Relaxed structures from a DFT study of Sb on Ru's site at the intrinsic stacking fault on (111) in Ru (Fm-3m)

They can include metastable forms, forms that only their symmetry keeps from distorting, and reference structures, such as a clean host or a free molecule. Many lattices were held, and may come from another functional. Learned potentials proposed many of the starting structures, and made any amorphous part.

A periodic cell with the fault and a point defect at one site (131 Ru and 1 Sb atoms), relaxed in r2SCAN:
132
Lattice="8.0307 -4.6366 0 0 9.2731 0 0 0 23.9451" pbc="T T T"
Ru 4.016 -2.319 0.042
Ru 6.691 -2.318 0.045
Ru 0.001 0.001 0.045
Ru 2.676 0.001 0.045
Ru 5.355 0 0.042
Ru 1.338 2.317 0.045
Ru 4.016 2.319 0.045
Ru 6.692 2.317 0.042
Ru -0.001 4.637 0.042
Ru 2.678 4.637 0.042
Ru 5.353 4.637 0.042
Ru 1.338 6.954 0.045
Ru 5.357 -3.091 2.224
Ru 1.338 -0.772 2.22
Ru 4.013 -0.772 2.223
Ru 6.694 -0.775 2.224
Ru 0.001 1.545 2.22
Ru 2.676 1.545 2.22
Ru 5.351 1.545 2.224
Ru 1.338 3.861 2.223
Ru 4.014 3.861 2.224
Ru 6.694 3.865 2.223
Ru 0.001 6.185 2.224
Ru 2.676 6.185 2.224
Ru 6.688 -3.862 4.403
Ru 5.345 -1.54 4.402
Ru 8.026 -1.543 4.403
Ru 1.338 0.773 4.412
Ru 4.02 0.775 4.403
Ru 6.692 0.773 4.42
Ru 2.681 3.094 4.403
Ru 5.363 3.096 4.402
Ru 1.338 5.399 4.402
Ru 4.015 5.409 4.42
Ru 0 7.722 4.403
Ru 2.677 7.722 4.403
Ru 6.69 -2.317 6.597
Ru 0.006 0.003 6.581
Ru 2.671 0.003 6.581
Ru 5.359 0.002 6.575
Ru 8.027 0.004 6.575
Ru 1.338 2.312 6.581
Ru 4.018 2.32 6.597
Ru 6.691 2.313 6.575
Ru 2.681 4.64 6.575
Ru 5.349 4.638 6.575
Ru 4.017 6.949 6.575
Ru 1.338 6.952 6.597
Ru 7.965 -3.053 8.704
Ru 2.743 1.583 8.704
Ru 1.338 8.424 8.704
Ru 5.357 -3.078 8.791
Ru 4.015 -0.772 8.798
Ru 6.683 -0.782 8.791
Ru 5.35 1.558 8.791
Ru 1.338 3.863 8.798
Ru 4.025 3.854 8.791
Ru 6.693 3.864 8.798
Ru 0.013 6.179 8.791
Ru 2.664 6.179 8.791
Sb 1.338 0.773 10.897
Ru 5.357 -1.547 10.97
Ru 8.018 -1.499 10.96
Ru 4.062 0.76 10.96
Ru 6.692 0.773 10.966
Ru 2.689 3.138 10.96
Ru 5.351 3.089 10.97
Ru 7.997 3.057 10.96
Ru 1.338 5.413 10.97
Ru 4.015 5.409 10.966
Ru 6.646 5.397 10.96
Ru 2.711 7.693 10.96
Ru 5.351 -3.089 13.085
Ru 8.012 -3.08 13.137
Ru 4.017 -0.774 13.085
Ru 6.689 -0.771 13.085
Ru 5.357 1.548 13.085
Ru 2.696 1.557 13.137
Ru 1.338 3.865 13.085
Ru 4.019 3.865 13.085
Ru 6.691 3.863 13.085
Ru 0 6.178 13.085
Ru 2.677 6.178 13.085
Ru 1.338 8.478 13.137
Ru 5.357 -1.547 15.239
Ru 1.338 0.773 15.211
Ru 6.692 0.773 15.249
Ru 5.351 3.089 15.239
Ru 1.338 5.413 15.239
Ru 4.015 5.409 15.249
Ru 6.681 -3.849 15.259
Ru 8.012 -1.543 15.259
Ru 4.027 0.788 15.259
Ru 2.696 3.093 15.259
Ru 0.008 7.71 15.259
Ru 2.669 7.71 15.259
Ru 6.698 -2.321 17.449
Ru 4.01 2.315 17.449
Ru 1.338 6.961 17.449
Ru 4.016 -2.317 17.453
Ru 2.683 -0.003 17.458
Ru 5.353 -0.001 17.453
Ru 1.338 2.325 17.458
Ru 6.691 2.32 17.453
Ru 0.002 4.636 17.453
Ru 2.675 4.636 17.453
Ru 5.355 4.635 17.453
Ru 8.025 4.633 17.458
Ru 5.353 -3.091 19.625
Ru 1.338 -0.77 19.622
Ru 4.015 -0.773 19.619
Ru 6.692 -0.772 19.625
Ru 0.002 1.544 19.622
Ru 2.675 1.544 19.622
Ru 5.355 1.545 19.625
Ru 1.338 3.864 19.619
Ru 4.016 3.865 19.625
Ru 6.692 3.864 19.619
Ru -0.001 6.181 19.625
Ru 2.677 6.181 19.625
Ru 6.693 -3.863 21.806
Ru 2.676 -1.545 21.806
Ru 5.354 -1.546 21.81
Ru 1.338 0.773 21.804
Ru 4.015 0.774 21.806
Ru 6.692 0.773 21.806
Ru 0 3.09 21.806
Ru 2.677 3.09 21.806
Ru 5.353 3.091 21.81
Ru 1.338 5.41 21.81
Ru 4.015 5.409 21.806
Ru 0.001 7.728 21.806

A periodic cell with the fault and a point defect at one site (131 Ru and 1 Sb atoms), relaxed in r2SCAN:
132
Lattice="8.0307 -4.6366 0 0 9.2731 0 0 0 23.9451" pbc="T T T"
Ru 4.015 -2.318 0.037
Ru 6.693 -2.318 0.037
Ru 0.003 0.001 0.037
Ru 2.677 0 0.038
Ru 5.351 0.001 0.037
Ru 1.338 2.318 0.038
Ru 4.015 2.318 0.038
Ru 6.692 2.319 0.037
Ru 0 4.636 0.037
Ru 2.677 4.634 0.037
Ru 5.354 4.636 0.037
Ru 1.339 6.955 0.037
Ru 5.354 -3.091 2.234
Ru 8.028 -3.091 2.213
Ru 4.017 -0.776 2.213
Ru 6.685 -0.769 2.214
Ru 2.677 1.546 2.219
Ru 5.357 1.546 2.213
Ru 1.337 3.867 2.213
Ru 4.017 3.867 2.213
Ru 6.7 3.868 2.214
Ru 0 6.182 2.234
Ru 2.677 6.174 2.214
Ru 1.337 8.498 2.213
Ru 6.687 -3.859 4.401
Ru 5.352 -1.552 4.401
Ru 8.024 -1.542 4.421
Ru 1.341 0.774 4.403
Ru 4.013 0.774 4.403
Ru 6.697 0.778 4.401
Ru 2.677 3.088 4.403
Ru 5.36 3.095 4.421
Ru 1.332 5.411 4.401
Ru 4.022 5.411 4.401
Ru 0.002 7.721 4.401
Ru 2.677 7.72 4.421
Ru 2.677 -0.057 6.508
Ru 1.289 2.347 6.508
Ru 4.065 2.347 6.508
Ru 6.701 -2.308 6.587
Ru 0.013 0.007 6.606
Ru 5.341 0.007 6.606
Ru 8.026 -0.012 6.587
Ru 6.684 2.329 6.587
Ru 2.677 4.622 6.606
Ru 5.359 4.624 6.587
Ru 1.352 6.957 6.587
Ru 4.002 6.957 6.587
Sb 2.677 1.546 8.734
Ru 5.354 -3.091 8.807
Ru 7.944 -3.1 8.795
Ru 4.066 -0.843 8.795
Ru 6.69 -0.772 8.807
Ru 5.44 1.537 8.795
Ru 1.303 3.943 8.795
Ru 4.051 3.943 8.795
Ru 6.694 3.865 8.807
Ru 0 6.182 8.807
Ru 2.677 6.18 8.807
Ru 1.288 8.43 8.795
Ru 2.677 -1.54 10.968
Ru 5.355 -1.547 10.978
Ru 1.325 0.765 11.022
Ru 4.029 0.765 11.022
Ru 6.694 0.772 10.978
Ru 0.005 3.088 10.968
Ru 2.677 3.106 11.022
Ru 5.349 3.088 10.968
Ru 8.03 3.09 10.978
Ru 1.338 5.411 10.978
Ru 4.016 5.411 10.978
Ru 6.691 5.409 10.978
Ru 5.354 -3.091 13.087
Ru 8.023 -3.09 13.092
Ru 4.019 -0.78 13.092
Ru 6.696 -0.775 13.076
Ru 2.677 1.546 13.095
Ru 5.362 1.546 13.092
Ru 1.334 3.87 13.092
Ru 4.02 3.87 13.092
Ru 6.688 3.862 13.076
Ru 0 6.182 13.087
Ru 2.677 6.187 13.076
Ru 1.335 8.493 13.092
Ru 2.677 -1.539 15.231
Ru 5.356 -1.543 15.248
Ru 1.332 0.769 15.244
Ru 4.021 0.769 15.244
Ru 6.691 0.77 15.248
Ru 0.006 3.088 15.231
Ru 2.677 3.098 15.244
Ru 5.348 3.088 15.231
Ru 8.029 3.094 15.248
Ru 1.342 5.41 15.248
Ru 4.012 5.41 15.248
Ru 6.693 5.406 15.248
Ru 4.017 -2.319 17.45
Ru 6.691 -2.32 17.45
Ru 2.677 0.003 17.448
Ru 5.357 -0.002 17.448
Ru 1.341 2.317 17.448
Ru 4.013 2.317 17.448
Ru 6.694 2.317 17.45
Ru 0.001 4.639 17.45
Ru 2.677 4.64 17.448
Ru 5.353 4.639 17.45
Ru 8.028 4.635 17.448
Ru 1.336 6.954 17.45
Ru 5.354 -3.091 19.611
Ru 1.34 -0.773 19.617
Ru 4.013 -0.773 19.617
Ru 6.694 -0.774 19.618
Ru 0.001 1.547 19.617
Ru 2.677 1.546 19.612
Ru 5.353 1.547 19.617
Ru 1.338 3.862 19.617
Ru 4.016 3.862 19.617
Ru 6.691 3.863 19.618
Ru 0 6.182 19.611
Ru 2.677 6.184 19.618
Ru 6.692 -3.864 21.802
Ru 2.677 -1.546 21.805
Ru 5.354 -1.546 21.802
Ru 1.337 0.772 21.804
Ru 4.016 0.772 21.804
Ru 6.693 0.773 21.802
Ru -0.001 3.091 21.805
Ru 2.677 3.092 21.804
Ru 5.355 3.091 21.805
Ru 1.338 5.41 21.802
Ru 4.016 5.41 21.802
Ru 0 7.727 21.802

A periodic cell with the fault and a point defect at one site (131 Ru and 1 Sb atoms), relaxed in r2SCAN:
132
Lattice="8.0307 -4.6366 0 0 9.2731 0 0 0 23.9451" pbc="T T T"
Ru 4.006 -2.313 0.031
Ru 6.692 -2.315 0.03
Ru 0 0 0.033
Ru 2.68 -0.001 0.03
Ru 5.354 0 0.049
Ru 1.339 2.322 0.03
Ru 4.025 2.324 0.031
Ru 6.69 2.316 0.03
Ru 0 4.626 0.031
Ru 2.677 4.637 0.049
Ru 5.35 4.635 0.03
Ru 1.341 6.952 0.03
Ru 5.351 -3.089 2.234
Ru 1.334 -0.77 2.217
Ru 4.023 -0.769 2.212
Ru 6.685 -0.768 2.212
Ru 0 1.54 2.217
Ru 2.68 1.547 2.234
Ru 5.354 1.537 2.212
Ru 1.346 3.868 2.212
Ru 4.008 3.868 2.212
Ru 6.697 3.866 2.217
Ru 0 6.179 2.234
Ru 2.677 6.174 2.212
Ru 6.645 -3.836 4.333
Ru 1.386 0.8 4.333
Ru 0 7.673 4.333
Ru 5.348 -1.557 4.412
Ru 2.663 -1.538 4.431
Ru 4.008 0.784 4.412
Ru 6.706 0.774 4.412
Ru 0 3.075 4.431
Ru 2.683 3.079 4.412
Ru 5.368 3.099 4.431
Ru 1.325 5.41 4.412
Ru 4.023 5.42 4.412
Ru 4.015 -2.318 6.591
Ru 6.65 -2.245 6.597
Sb 0 0 6.594
Ru 2.761 0 6.597
Ru 5.354 0 6.586
Ru 6.65 2.245 6.597
Ru 4.015 2.318 6.591
Ru 1.381 2.391 6.597
Ru 0 4.637 6.591
Ru 2.677 4.637 6.586
Ru 5.269 4.637 6.597
Ru 1.381 6.882 6.597
Ru 5.366 -3.098 8.797
Ru 3.999 -0.783 8.81
Ru 6.709 -0.782 8.81
Ru 2.665 1.539 8.797
Ru 5.353 1.565 8.81
Ru 1.321 3.855 8.81
Ru 4.032 3.853 8.81
Ru 0 6.196 8.797
Ru 2.678 6.201 8.81
Ru 1.387 -0.801 8.876
Ru 0 1.602 8.876
Ru 6.643 3.836 8.876
Ru 6.688 -3.861 10.979
Ru 2.683 -1.549 10.967
Ru 5.354 -1.546 10.974
Ru 1.343 0.776 10.979
Ru 4.015 0.773 10.974
Ru 6.693 0.773 10.974
Ru 0 3.098 10.967
Ru 2.676 3.09 10.974
Ru 5.348 3.088 10.967
Ru 1.338 5.41 10.974
Ru 4.016 5.409 10.974
Ru 0 7.722 10.979
Ru 5.355 -3.091 13.076
Ru 1.338 -0.773 13.085
Ru 4.016 -0.772 13.079
Ru 6.691 -0.772 13.079
Ru 0 1.545 13.085
Ru 2.676 1.545 13.076
Ru 5.354 1.544 13.079
Ru 1.339 3.865 13.079
Ru 4.014 3.864 13.079
Ru 6.693 3.864 13.085
Ru 0 6.183 13.076
Ru 2.677 6.181 13.079
Ru 6.696 -3.866 15.244
Ru 2.678 -1.546 15.233
Ru 5.35 -1.542 15.241
Ru 1.335 0.771 15.244
Ru 4.021 0.774 15.241
Ru 6.691 0.767 15.241
Ru 0 3.092 15.233
Ru 2.681 3.095 15.241
Ru 5.353 3.091 15.233
Ru 1.34 5.404 15.241
Ru 4.01 5.411 15.241
Ru 0 7.732 15.244
Ru 4.018 -2.32 17.442
Ru 6.691 -2.319 17.443
Ru 0 0 17.44
Ru 2.676 0.001 17.443
Ru 5.354 0 17.44
Ru 1.339 2.317 17.443
Ru 4.013 2.317 17.442
Ru 6.694 2.318 17.443
Ru 0 4.639 17.442
Ru 2.677 4.637 17.44
Ru 5.354 4.638 17.443
Ru 1.337 6.955 17.443
Ru 5.352 -3.09 19.612
Ru 1.339 -0.773 19.614
Ru 4.016 -0.772 19.612
Ru 6.692 -0.773 19.612
Ru 0 1.546 19.614
Ru 2.678 1.546 19.612
Ru 5.354 1.545 19.612
Ru 1.339 3.864 19.612
Ru 4.015 3.864 19.612
Ru 6.692 3.863 19.614
Ru 0 6.18 19.612
Ru 2.677 6.181 19.612
Ru 6.693 -3.864 21.798
Ru 2.676 -1.545 21.8
Ru 5.355 -1.547 21.799
Ru 1.338 0.773 21.798
Ru 4.013 0.773 21.799
Ru 6.693 0.774 21.799
Ru 0 3.09 21.8
Ru 2.676 3.089 21.799
Ru 5.354 3.091 21.8
Ru 1.337 5.411 21.799
Ru 4.017 5.41 21.799
Ru 0 7.728 21.798

A periodic cell with the fault and a point defect at one site (131 Ru and 1 Sb atoms), relaxed in r2SCAN:
132
Lattice="8.0307 -4.6366 0 0 9.2731 0 0 0 23.9451" pbc="T T T"
Ru 6.7 -2.309 0.035
Ru 8.027 -0.011 0.035
Ru 6.685 2.327 0.035
Ru 5.358 4.625 0.035
Ru 1.35 6.957 0.035
Ru 4.004 6.957 0.035
Ru 0.014 0.008 0.053
Ru 5.34 0.008 0.053
Ru 2.677 4.62 0.053
Ru 5.354 -3.091 2.229
Ru 7.945 -3.091 2.229
Ru 4.059 -0.847 2.229
Ru 6.693 -0.773 2.229
Sb 2.677 1.546 2.229
Ru 5.44 1.545 2.229
Ru 1.296 3.938 2.229
Ru 4.058 3.938 2.229
Ru 6.692 3.863 2.229
Ru 0 6.182 2.229
Ru 2.677 6.183 2.229
Ru 1.295 8.426 2.229
Ru 2.677 -1.53 4.413
Ru 5.357 -1.533 4.43
Ru 6.683 0.764 4.43
Ru 0.013 3.083 4.413
Ru 5.341 3.083 4.413
Ru 8.028 3.104 4.43
Ru 1.351 5.406 4.43
Ru 4.003 5.406 4.43
Ru 6.702 5.4 4.43
Ru 1.291 0.746 4.5
Ru 4.062 0.746 4.5
Ru 2.677 3.145 4.5
Ru 6.686 -2.32 6.609
Ru 2.677 0.004 6.607
Ru 5.358 -0.002 6.588
Ru 8.029 0.006 6.609
Ru 1.342 2.316 6.607
Ru 4.012 2.316 6.607
Ru 6.699 2.316 6.609
Ru 2.677 4.641 6.588
Ru 5.355 4.643 6.609
Ru 8.027 4.634 6.588
Ru 1.334 6.95 6.609
Ru 4.02 6.95 6.609
Ru 5.354 -3.091 8.795
Ru 8.028 -3.089 8.816
Ru 4.015 -0.776 8.816
Ru 6.7 -0.777 8.815
Ru 2.677 1.546 8.81
Ru 5.357 1.547 8.816
Ru 1.336 3.865 8.816
Ru 4.018 3.865 8.816
Ru 6.684 3.859 8.815
Ru 0 6.182 8.795
Ru 2.677 6.191 8.815
Ru 1.338 8.497 8.816
Ru 2.677 -1.545 10.969
Ru 5.355 -1.546 10.969
Ru 1.339 0.773 10.969
Ru 4.015 0.773 10.969
Ru 6.694 0.772 10.969
Ru 0 3.091 10.969
Ru 2.677 3.091 10.969
Ru 5.354 3.091 10.969
Ru 8.03 3.09 10.969
Ru 1.338 5.411 10.969
Ru 4.016 5.411 10.969
Ru 6.691 5.409 10.969
Ru 5.354 -3.091 13.07
Ru 1.338 -0.772 13.072
Ru 4.016 -0.772 13.072
Ru 6.692 -0.773 13.073
Ru 0.001 1.545 13.072
Ru 2.677 1.546 13.073
Ru 5.353 1.545 13.072
Ru 1.339 3.864 13.072
Ru 4.015 3.864 13.072
Ru 6.693 3.864 13.073
Ru 0 6.182 13.07
Ru 2.677 6.182 13.073
Ru 6.692 -3.863 15.232
Ru 5.353 -1.546 15.232
Ru 8.028 -1.544 15.233
Ru 1.338 0.772 15.233
Ru 4.016 0.772 15.233
Ru 6.692 0.774 15.232
Ru 2.677 3.092 15.233
Ru 5.356 3.092 15.233
Ru 1.338 5.409 15.232
Ru 4.016 5.409 15.232
Ru 0.001 7.727 15.232
Ru 2.677 7.725 15.233
Ru 4.014 -2.318 17.434
Ru 6.693 -2.317 17.434
Ru 0 0 17.435
Ru 2.677 0.001 17.435
Ru 5.354 0 17.435
Ru 1.339 2.318 17.435
Ru 4.015 2.318 17.435
Ru 6.692 2.319 17.434
Ru -0.001 4.636 17.434
Ru 2.677 4.636 17.435
Ru 5.354 4.636 17.434
Ru 1.34 6.955 17.434
Ru 5.354 -3.091 19.619
Ru 8.027 -3.092 19.599
Ru 4.018 -0.775 19.599
Ru 6.684 -0.768 19.599
Ru 2.677 1.546 19.604
Ru 5.357 1.545 19.599
Ru 1.337 3.867 19.599
Ru 4.016 3.867 19.599
Ru 6.701 3.869 19.599
Ru 0 6.182 19.619
Ru 2.677 6.172 19.599
Ru 1.336 8.498 19.599
Ru 5.355 -1.554 21.787
Ru 8.028 -1.544 21.811
Ru 1.343 0.776 21.792
Ru 4.011 0.776 21.792
Ru 6.7 0.776 21.787
Ru 2.677 3.085 21.792
Ru 5.356 3.092 21.811
Ru 8.029 3.082 21.787
Ru 1.332 5.415 21.787
Ru 4.022 5.415 21.787
Ru 6.684 5.413 21.787
Ru 2.677 7.725 21.811
Ru 2.677 -0.056 23.906
Ru 1.29 2.346 23.906
Ru 4.064 2.346 23.906

A periodic cell with the fault and a point defect at one site (131 Ru and 1 Sb atoms), relaxed in r2SCAN:
132
Lattice="8.0307 -4.6366 0 0 9.2731 0 0 0 23.9451" pbc="T T T"
Ru 4.015 -2.318 0.044
Ru 6.65 -2.246 0.044
Sb 0 0 0.044
Ru 2.76 0 0.044
Ru 5.354 0 0.044
Ru 6.65 2.246 0.044
Ru 4.015 2.318 0.044
Ru 1.38 2.391 0.044
Ru 0 4.637 0.044
Ru 2.677 4.637 0.044
Ru 5.27 4.637 0.044
Ru 1.38 6.882 0.044
Ru 5.368 -3.099 2.22
Ru 4.006 -0.783 2.238
Ru 6.706 -0.776 2.238
Ru 2.663 1.537 2.22
Ru 5.35 1.559 2.238
Ru 1.325 3.86 2.238
Ru 4.025 3.854 2.238
Ru 0 6.198 2.22
Ru 2.681 6.195 2.238
Ru 1.39 -0.802 2.311
Ru 0 1.605 2.311
Ru 6.641 3.834 2.311
Ru 6.698 -3.867 4.432
Ru 2.677 -1.546 4.417
Ru 5.354 -1.537 4.436
Ru 1.332 0.769 4.432
Ru 4.023 0.769 4.436
Ru 6.685 0.768 4.436
Ru 0 3.091 4.417
Ru 2.677 3.1 4.436
Ru 5.354 3.091 4.417
Ru 1.346 5.405 4.436
Ru 4.008 5.405 4.436
Ru 0 7.735 4.432
Ru 4.024 -2.323 6.607
Ru 6.69 -2.315 6.608
Ru 0 0 6.602
Ru 2.681 0.001 6.608
Ru 5.354 0 6.587
Ru 1.341 2.322 6.608
Ru 4.007 2.314 6.607
Ru 6.691 2.314 6.608
Ru 0 4.646 6.607
Ru 2.677 4.637 6.587
Ru 5.35 4.637 6.608
Ru 1.34 6.951 6.608
Ru 5.357 -3.093 8.806
Ru 1.339 -0.773 8.806
Ru 4.013 -0.773 8.806
Ru 6.694 -0.775 8.806
Ru 0 1.546 8.806
Ru 2.674 1.544 8.806
Ru 5.354 1.548 8.806
Ru 1.337 3.862 8.806
Ru 4.018 3.863 8.806
Ru 6.692 3.864 8.806
Ru 0 6.185 8.806
Ru 2.676 6.185 8.806
Ru 6.692 -3.864 10.965
Ru 2.677 -1.546 10.962
Ru 5.355 -1.545 10.966
Ru 1.339 0.773 10.965
Ru 4.015 0.772 10.966
Ru 6.691 0.773 10.966
Ru 0 3.091 10.962
Ru 2.676 3.092 10.966
Ru 5.354 3.091 10.962
Ru 1.339 5.41 10.966
Ru 4.015 5.408 10.966
Ru 0 7.727 10.965
Ru 5.354 -3.091 13.072
Ru 1.339 -0.773 13.069
Ru 4.015 -0.772 13.068
Ru 6.691 -0.773 13.068
Ru 0 1.546 13.069
Ru 2.677 1.546 13.072
Ru 5.355 1.545 13.068
Ru 1.339 3.863 13.068
Ru 4.015 3.865 13.068
Ru 6.692 3.864 13.069
Ru 0 6.182 13.072
Ru 2.676 6.182 13.068
Ru 6.692 -3.864 15.228
Ru 2.674 -1.544 15.228
Ru 5.354 -1.548 15.228
Ru 1.339 0.773 15.228
Ru 4.013 0.773 15.228
Ru 6.694 0.775 15.228
Ru 0 3.088 15.228
Ru 2.676 3.089 15.228
Ru 5.357 3.093 15.228
Ru 1.337 5.411 15.228
Ru 4.018 5.41 15.228
Ru 0 7.727 15.228
Ru 4.007 -2.314 17.427
Ru 6.691 -2.314 17.426
Ru 0 0 17.432
Ru 2.681 -0.001 17.426
Ru 5.354 0 17.446
Ru 1.34 2.322 17.426
Ru 4.024 2.323 17.427
Ru 6.69 2.315 17.426
Ru 0 4.627 17.427
Ru 2.677 4.637 17.446
Ru 5.35 4.636 17.426
Ru 1.341 6.952 17.426
Ru 5.354 -3.091 19.617
Ru 1.332 -0.769 19.602
Ru 4.023 -0.769 19.598
Ru 6.685 -0.768 19.598
Ru 0 1.538 19.602
Ru 2.677 1.546 19.617
Ru 5.354 1.537 19.598
Ru 1.346 3.868 19.598
Ru 4.008 3.868 19.598
Ru 6.698 3.867 19.602
Ru 0 6.182 19.617
Ru 2.677 6.174 19.598
Ru 6.641 -3.834 21.723
Ru 1.39 0.802 21.723
Ru 0 7.668 21.723
Ru 5.35 -1.559 21.795
Ru 2.663 -1.537 21.814
Ru 4.006 0.783 21.795
Ru 6.706 0.776 21.795
Ru 0 3.075 21.814
Ru 2.681 3.078 21.795
Ru 5.368 3.099 21.814
Ru 1.325 5.413 21.795
Ru 4.025 5.419 21.795
